Relaxed structures: Pbcn Mo2C(010) on P42/mnm GeO2(110)

3 cells of Mo2C(010) on 4 of GeO2(110), with [10-1] along [1-11]; the film is strained by +0.6% and −3.6% in the plane and +1.8% along its normal. The learned potential PET-MAD placed the film on the substrate, for up to three pairs of terminations. DFT then relaxed up to 6 Å on each side of the interface, with the rest of the substrate held and the rest of the film rigid, and the same atoms of each slab alone.

The interface (24 C, 48 Ge, 48 Mo and 96 O atoms), relaxed in r2SCAN+rVV10:
216
Lattice="2.8753 6.2219 0 -8.6258 6.2219 0 0 0 44.8" pbc="T T F"
O -0.003 0.003 7.062
O -5.753 6.225 7.062
O -2.878 6.225 7.062
O -0.003 6.225 7.062
Ge -7.191 6.22 8.137
Ge -4.315 6.22 8.137
Ge -1.44 6.22 8.137
Ge 1.435 6.22 8.137
O -1.438 1.957 8.161
O -4.315 4.259 8.152
O -1.44 4.259 8.152
O 1.436 4.259 8.152
O -7.189 8.179 8.161
O -4.314 8.179 8.161
O -1.438 8.179 8.161
O -4.315 10.481 8.152
Ge -2.877 3.109 8.447
Ge -0.002 3.109 8.447
Ge -5.752 9.331 8.447
Ge -2.877 9.331 8.447
O -5.75 6.217 9.503
O -2.875 6.217 9.503
O 0 6.217 9.503
O -5.75 12.438 9.503
O -2.876 3.111 10.244
O -0.001 3.111 10.244
O -5.751 9.333 10.244
O -2.876 9.333 10.244
O -1.438 1.223 11.428
O -4.313 4.997 11.433
O -1.438 4.997 11.433
O 1.438 4.997 11.433
Ge -5.751 6.221 11.375
Ge -2.876 6.221 11.375
Ge 0 6.221 11.375
Ge 2.875 6.221 11.375
O -7.189 7.445 11.428
O -4.313 7.445 11.428
O -1.438 7.445 11.428
O -4.313 11.219 11.433
Ge -1.438 3.11 11.483
Ge 1.437 3.11 11.483
Ge -4.313 9.332 11.483
Ge -1.438 9.332 11.483
O -2.875 3.111 12.64
O 0 3.111 12.64
O -5.75 9.333 12.64
O -2.875 9.333 12.64
O 0 0 13.331
O -5.751 6.222 13.331
O -2.875 6.222 13.331
O 0 6.222 13.331
O -1.438 1.901 14.541
Ge -2.875 3.111 14.541
Ge 0 3.111 14.541
O -4.313 4.321 14.541
O -1.438 4.321 14.541
O 1.438 4.321 14.541
Ge -7.188 6.222 14.541
Ge -4.313 6.222 14.541
Ge -1.438 6.222 14.541
Ge 1.438 6.222 14.541
O -7.188 8.123 14.541
O -4.313 8.123 14.541
O -1.438 8.123 14.541
Ge -5.75 9.333 14.541
Ge -2.875 9.333 14.541
O -4.313 10.543 14.541
O 0 0 15.751
O -5.751 6.222 15.751
O -2.875 6.222 15.751
O 0 6.222 15.751
O -2.875 3.111 16.442
O 0 3.111 16.442
O -5.75 9.333 16.442
O -2.875 9.333 16.442
Ge 0 0 17.652
O -1.438 1.21 17.652
Ge -4.313 3.111 17.652
Ge -1.438 3.111 17.652
Ge 1.438 3.111 17.652
O -4.313 5.012 17.652
O -1.438 5.012 17.652
O 1.438 5.012 17.652
Ge -5.751 6.222 17.652
Ge -2.875 6.222 17.652
Ge 0 6.222 17.652
O -7.188 7.432 17.652
O -4.313 7.432 17.652
O -1.438 7.432 17.652
Ge -4.313 9.333 17.652
O -4.313 11.234 17.652
O -2.875 3.111 18.862
O 0 3.111 18.862
O -5.75 9.333 18.862
O -2.875 9.333 18.862
O 0 0 19.553
O -5.751 6.222 19.553
O -2.875 6.222 19.553
O 0 6.222 19.553
Ge -0.014 3.107 20.747
Ge -5.746 9.351 20.736
O -1.449 1.908 20.785
Ge -2.885 3.116 20.773
O -4.33 4.308 20.783
O -1.443 4.313 20.773
O 1.44 4.306 20.814
Ge -7.227 6.231 20.784
Ge -4.264 6.214 20.767
Ge -1.484 6.221 20.784
Ge 1.479 6.231 20.783
O -7.172 8.149 20.822
O -4.337 8.142 20.795
O -1.434 8.125 20.784
Ge -2.875 9.316 20.784
O -4.309 10.54 20.812
O 0.005 0.009 21.968
O -5.715 6.246 21.953
O -2.885 6.231 21.964
O -0.006 6.19 21.962
O -2.893 3.086 22.714
O -0.055 3.11 22.68
O -2.884 9.337 22.717
O -5.744 9.382 22.866
Ge -0.017 6.157 23.747
Ge -5.689 6.279 23.726
Ge -1.457 3.04 23.924
Ge 1.325 3.094 23.852
Ge -1.444 9.312 23.932
O -1.503 1.122 23.985
O -7.092 5.141 24.007
O -7.085 7.492 23.984
Ge -4.302 9.466 23.979
O 1.382 4.939 24.122
O -4.306 5.046 24.067
O -1.394 4.964 24.08
O -1.416 7.376 24.078
O -4.401 7.456 24.319
Ge -8.576 6.3 24.606
Ge -2.851 6.184 24.688
O -2.843 3.075 25.137
O -2.889 9.362 25.12
O 0.001 2.849 25.157
O -5.322 9.772 25.622
C -6.492 7.344 26.847
C 0.216 5.396 26.887
Mo 0.24 1.694 27
Mo 2.117 4.808 26.98
Mo -3.734 9.801 26.994
Mo -2.733 2.855 27.142
Mo -1.76 5.813 27.149
Mo -4.564 6.907 27.095
C -1.77 9.506 27.178
C 2.595 6.35 28.272
Mo -0.092 3.913 28.448
C -2.176 4.298 28.433
Mo -6.864 5.895 28.393
Mo 0.552 6.844 28.4
C -4.144 8.398 28.401
Mo -4.26 4.742 28.517
Mo -2.065 7.982 28.511
Mo -6.222 8.783 28.489
Mo 0.026 1.466 29.98
C 1.146 3.248 30.006
Mo 2.284 5.014 29.97
C -5.6 5.338 30.015
C -0.724 7.377 30.022
Mo -3.822 9.783 30.026
Mo -2.511 2.952 30.079
Mo -1.877 5.608 30.071
Mo -4.453 7.105 30.06
C -1.22 2.196 31.516
Mo -0.133 3.953 31.515
Mo -4.289 4.616 31.526
Mo -6.865 6.029 31.516
C -3.165 6.359 31.531
Mo 0.536 6.687 31.53
Mo -2.033 8.095 31.533
Mo -6.184 8.761 31.512
C -5.095 10.514 31.507
Mo 0.046 1.551 33.081
Mo -2.538 2.87 33.075
Mo 2.254 4.944 33.075
C 0.191 5.319 33.09
Mo -1.871 5.699 33.081
Mo -4.455 7.018 33.075
C -6.518 7.393 33.09
C -1.725 9.467 33.09
Mo -3.788 9.847 33.081
Mo -0.123 3.907 34.584
C -2.202 4.279 34.573
Mo -4.283 4.657 34.589
Mo -6.832 5.981 34.584
C 2.59 6.353 34.573
Mo 0.509 6.731 34.589
Mo -2.04 8.055 34.584
C -4.119 8.427 34.573
Mo -6.199 8.805 34.589
Mo 0.085 1.458 36.173
Mo -2.571 2.959 36.177
C 1.153 3.246 36.192
Mo 2.221 5.033 36.177
C -5.556 5.32 36.192
Mo -1.832 5.606 36.173
Mo -4.488 7.107 36.177
C -0.764 7.394 36.192
Mo -3.748 9.754 36.173
Mo -0.307 3.943 37.417
Mo -4.093 4.624 37.418
Mo -7.016 6.017 37.417
Mo 0.7 6.699 37.418
Mo -2.224 8.091 37.417
Mo -6.009 8.773 37.418
C -1.241 2.209 37.761
C -3.158 6.357 37.761
C -5.075 10.505 37.761

The strained slab of Pbcn Mo2C(010) alone (24 C and 48 Mo atoms), relaxed in r2SCAN+rVV10:
72
Lattice="2.8753 6.2219 0 -8.6258 6.2219 0 0 0 24" pbc="T T F"
C 0.175 5.354 6.576
C -6.534 7.428 6.576
C -1.742 9.502 6.576
Mo 0.157 1.7 6.878
Mo -2.682 2.787 6.879
Mo 2.11 4.86 6.878
Mo -1.76 5.848 6.878
Mo -4.599 6.934 6.878
Mo -3.676 9.996 6.878
Mo -0.142 3.886 8.127
C -2.221 4.317 8.103
Mo -4.301 4.748 8.128
Mo -6.851 5.96 8.127
C 2.571 6.391 8.103
Mo 0.492 6.822 8.128
Mo -2.059 8.034 8.127
C -4.138 8.465 8.103
Mo -6.217 8.896 8.128
C 1.133 3.28 9.706
C -5.576 5.354 9.706
C -0.784 7.428 9.706
Mo 0.008 1.493 9.75
Mo -2.534 2.994 9.751
Mo 2.259 5.068 9.751
Mo -1.909 5.641 9.75
Mo -4.45 7.143 9.751
Mo -3.826 9.789 9.75
C -1.262 2.243 11.229
Mo -0.147 3.988 11.232
Mo -4.295 4.647 11.232
Mo -6.856 6.062 11.232
C -3.179 6.391 11.229
Mo 0.497 6.721 11.232
Mo -2.064 8.136 11.232
Mo -6.212 8.795 11.232
C -5.096 10.539 11.229
Mo 0.029 1.586 12.789
Mo -2.555 2.905 12.783
Mo 2.237 4.979 12.783
C 0.174 5.354 12.797
Mo -1.888 5.734 12.789
Mo -4.472 7.053 12.783
C -6.535 7.427 12.797
C -1.743 9.502 12.797
Mo -3.805 9.882 12.789
Mo -0.14 3.942 14.292
C -2.22 4.314 14.281
Mo -4.3 4.692 14.297
Mo -6.849 6.016 14.292
C 2.572 6.388 14.281
Mo 0.492 6.766 14.297
Mo -2.057 8.09 14.292
C -4.136 8.462 14.281
Mo -6.217 8.84 14.297
Mo 0.068 1.493 15.881
Mo -2.588 2.994 15.885
C 1.136 3.281 15.899
Mo 2.204 5.068 15.885
C -5.574 5.355 15.899
Mo -1.849 5.641 15.881
Mo -4.505 7.142 15.885
C -0.781 7.429 15.899
Mo -3.766 9.788 15.881
Mo -0.324 3.978 17.125
Mo -4.11 4.659 17.126
Mo -7.033 6.052 17.125
Mo 0.682 6.733 17.126
Mo -2.241 8.126 17.125
Mo -6.026 8.807 17.126
C -1.258 2.244 17.469
C -3.175 6.392 17.469
C -5.092 10.54 17.469

The interface (24 C, 48 Ge, 48 Mo and 96 O atoms), relaxed in r2SCAN+rVV10:
216
Lattice="2.8753 6.2219 0 -8.6258 6.2219 0 0 0 44.8" pbc="T T F"
O -0.003 0.003 7.081
O -5.753 6.225 7.081
O -2.878 6.225 7.081
O -0.003 6.225 7.081
O -1.438 1.957 8.179
O -4.315 4.259 8.17
O -1.44 4.259 8.17
O 1.436 4.259 8.17
Ge -7.191 6.22 8.156
Ge -4.315 6.22 8.156
Ge -1.44 6.22 8.156
Ge 1.435 6.22 8.156
O -7.189 8.179 8.179
O -4.314 8.179 8.179
O -1.438 8.179 8.179
O -4.315 10.481 8.17
Ge -2.877 3.109 8.466
Ge -0.002 3.109 8.466
Ge -5.752 9.331 8.466
Ge -2.877 9.331 8.466
O -5.75 6.217 9.521
O -2.875 6.217 9.521
O 0 6.217 9.521
O -5.75 12.438 9.521
O -2.876 3.111 10.263
O -0.001 3.111 10.263
O -5.751 9.333 10.263
O -2.876 9.333 10.263
O -1.438 1.223 11.447
Ge -5.751 6.221 11.393
Ge -2.876 6.221 11.393
Ge 0 6.221 11.393
Ge 2.875 6.221 11.393
O -7.189 7.445 11.447
O -4.313 7.445 11.447
O -1.438 7.445 11.447
Ge -1.438 3.11 11.502
Ge 1.437 3.11 11.502
O -4.313 4.997 11.451
O -1.438 4.997 11.451
O 1.438 4.997 11.451
Ge -4.313 9.332 11.502
Ge -1.438 9.332 11.502
O -4.313 11.219 11.451
O -2.875 3.111 12.659
O 0 3.111 12.659
O -5.75 9.333 12.659
O -2.875 9.333 12.659
O 0 0 13.35
O -5.751 6.222 13.35
O -2.875 6.222 13.35
O 0 6.222 13.35
O -1.438 1.901 14.56
Ge -2.875 3.111 14.56
Ge 0 3.111 14.56
O -4.313 4.321 14.56
O -1.438 4.321 14.56
O 1.438 4.321 14.56
Ge -7.188 6.222 14.56
Ge -4.313 6.222 14.56
Ge -1.438 6.222 14.56
Ge 1.438 6.222 14.56
O -7.188 8.123 14.56
O -4.313 8.123 14.56
O -1.438 8.123 14.56
Ge -5.75 9.333 14.56
Ge -2.875 9.333 14.56
O -4.313 10.543 14.56
O 0 0 15.77
O -5.751 6.222 15.77
O -2.875 6.222 15.77
O 0 6.222 15.77
O -2.875 3.111 16.46
O 0 3.111 16.46
O -5.75 9.333 16.46
O -2.875 9.333 16.46
Ge 0 0 17.671
O -1.438 1.21 17.671
Ge -4.313 3.111 17.671
Ge -1.438 3.111 17.671
Ge 1.438 3.111 17.671
O -4.313 5.012 17.671
O -1.438 5.012 17.671
O 1.438 5.012 17.671
Ge -5.751 6.222 17.671
Ge -2.875 6.222 17.671
Ge 0 6.222 17.671
O -7.188 7.432 17.671
O -4.313 7.432 17.671
O -1.438 7.432 17.671
Ge -4.313 9.333 17.671
O -4.313 11.234 17.671
O -2.875 3.111 18.881
O 0 3.111 18.881
O -5.75 9.333 18.881
O -2.875 9.333 18.881
O 0 0 19.572
O -5.751 6.222 19.572
O -2.875 6.222 19.572
O 0 6.222 19.572
O -1.436 1.902 20.791
Ge -2.875 3.098 20.796
Ge -0.009 3.117 20.782
O -4.303 4.319 20.831
O -1.457 4.313 20.808
O 1.438 4.307 20.794
Ge -7.145 6.229 20.792
Ge -4.354 6.229 20.804
Ge -1.392 6.219 20.788
Ge 1.395 6.216 20.792
O -7.2 8.129 20.792
O -4.29 8.14 20.816
O -1.452 8.141 20.815
Ge -5.75 9.326 20.769
Ge -2.87 9.351 20.775
O -4.305 10.534 20.819
O -5.755 6.23 21.999
O -0.004 6.227 21.979
O -2.855 6.265 21.969
O -5.746 12.405 21.967
O -2.88 3.086 22.741
O -0.013 3.087 22.711
O -5.749 9.328 22.685
O -2.886 9.347 22.848
Ge -2.82 6.223 23.742
Ge 2.86 6.191 23.737
Ge -7.206 9.279 23.873
Ge -4.384 9.311 23.937
O -1.411 1.177 24.015
Ge -1.449 3.099 23.973
Ge -4.285 3.172 23.972
O -1.433 5.029 24.011
O -4.232 5.092 23.977
O -7.239 7.339 23.971
O 1.507 4.991 24.059
O -4.174 7.456 24.165
O -1.51 7.419 24.263
O -4.416 11.172 24.261
Ge 0.033 6.183 24.588
Ge -5.696 6.259 24.585
O 0.028 3.167 25.126
O -5.832 9.076 25.085
O -2.873 3.104 25.185
O -2.543 9.59 25.447
Mo -3.907 3.744 26.942
Mo -6.297 4.885 26.885
C -0.726 1.156 26.961
C -2.749 5.369 26.954
Mo -1.467 6.896 27.036
Mo -5.856 8.047 26.98
Mo 0.387 2.8 27.077
Mo 0.888 5.886 27.123
C -4.58 9.554 27.179
C -6.058 6.423 28.34
C -1.259 8.48 28.393
Mo -2.07 1.856 28.536
C 0.636 4.311 28.505
Mo -4.022 5.991 28.53
Mo -1.424 4.722 28.562
Mo -8.09 6.773 28.57
Mo -3.311 8.87 28.629
Mo -5.94 10.162 28.614
C -1.748 3.278 30.048
Mo -3.813 3.671 29.985
Mo -6.36 4.979 29.978
Mo -1.579 7.039 29.986
C -3.658 7.407 30.049
Mo -5.734 7.799 30.012
Mo 0.315 2.897 30.055
Mo 0.982 5.742 30.055
C -5.56 11.59 30.075
Mo -2.079 1.92 31.597
C -5.097 4.318 31.57
Mo -1.417 4.659 31.587
Mo -3.984 6.054 31.581
C -0.317 6.404 31.59
Mo -8.117 6.726 31.6
C -7 8.46 31.591
Mo -3.327 8.801 31.586
Mo -5.912 10.207 31.602
C -0.784 1.208 33.11
Mo 0.321 2.954 33.086
Mo -3.805 3.61 33.089
Mo -6.388 5.028 33.086
C -2.701 5.356 33.11
Mo 0.987 5.684 33.089
Mo -1.596 7.102 33.086
Mo -5.722 7.758 33.089
C -4.618 9.504 33.11
Mo -2.087 1.871 34.65
C 0.654 4.318 34.648
Mo -4.004 6.019 34.65
C -6.055 6.392 34.648
C -1.263 8.466 34.648
Mo -5.921 10.167 34.65
Mo -1.397 4.697 34.654
Mo -8.106 6.771 34.654
Mo -3.314 8.845 34.654
Mo 0.325 2.893 36.158
C -1.743 3.278 36.18
Mo -3.809 3.67 36.159
Mo -6.384 4.967 36.158
Mo 0.983 5.744 36.159
Mo -1.592 7.041 36.158
C -3.659 7.426 36.18
Mo -5.726 7.818 36.159
C -5.576 11.574 36.18
Mo -2.001 1.736 37.553
Mo -1.483 4.823 37.551
Mo -3.918 5.885 37.553
Mo -8.192 6.897 37.551
Mo -3.4 8.971 37.551
Mo -5.835 10.032 37.553
C -5.098 4.319 37.796
C -0.306 6.393 37.796
C -7.015 8.467 37.796

The strained slab of Pbcn Mo2C(010) alone (24 C and 48 Mo atoms), relaxed in r2SCAN+rVV10:
72
Lattice="2.8753 6.2219 0 -8.6258 6.2219 0 0 0 24" pbc="T T F"
C -0.744 1.199 6.554
C -2.661 5.347 6.554
C -4.578 9.495 6.554
Mo 0.485 2.735 6.736
Mo -3.889 3.81 6.736
Mo -6.224 4.809 6.736
Mo 0.903 5.884 6.736
Mo -1.432 6.883 6.736
Mo -5.806 7.958 6.736
C 0.694 4.31 8.104
C -6.015 6.383 8.104
C -1.223 8.458 8.104
Mo -2.039 1.829 8.227
Mo -1.366 4.716 8.227
Mo -3.955 5.977 8.227
Mo -8.075 6.79 8.227
Mo -3.283 8.864 8.227
Mo -5.872 10.125 8.227
Mo 0.363 2.881 9.662
C -1.702 3.273 9.698
Mo -3.767 3.664 9.663
Mo -6.346 4.955 9.662
Mo 1.025 5.738 9.663
Mo -1.554 7.029 9.662
C -3.619 7.421 9.698
Mo -5.684 7.812 9.663
C -5.536 11.569 9.698
C -5.057 4.309 11.234
C -0.265 6.383 11.234
C -6.974 8.457 11.234
Mo -2.038 1.908 11.252
Mo -1.367 4.638 11.253
Mo -3.955 6.056 11.252
Mo -8.076 6.712 11.253
Mo -3.284 8.786 11.253
Mo -5.872 10.204 11.252
Mo 0.361 2.945 12.74
Mo -3.765 3.601 12.743
Mo -6.348 5.019 12.74
Mo 1.027 5.675 12.743
Mo -1.556 7.093 12.74
Mo -5.682 7.749 12.743
C -0.744 1.199 12.764
C -2.661 5.347 12.764
C -4.578 9.495 12.764
Mo -2.047 1.862 14.304
C 0.693 4.309 14.302
Mo -1.357 4.688 14.308
Mo -3.964 6.01 14.304
C -6.016 6.383 14.302
Mo -8.066 6.762 14.308
C -1.223 8.457 14.302
Mo -3.274 8.836 14.308
Mo -5.881 10.158 14.304
Mo 0.364 2.884 15.812
C -1.703 3.27 15.834
Mo -3.769 3.661 15.813
Mo -6.345 4.958 15.812
Mo 1.023 5.735 15.813
Mo -1.552 7.032 15.812
C -3.62 7.417 15.834
Mo -5.686 7.809 15.813
C -5.537 11.566 15.834
Mo -1.961 1.728 17.207
Mo -1.444 4.814 17.205
Mo -3.878 5.876 17.207
Mo -8.152 6.888 17.205
Mo -3.36 8.962 17.205
Mo -5.795 10.024 17.207
C -5.059 4.31 17.45
C -0.266 6.384 17.45
C -6.975 8.458 17.45
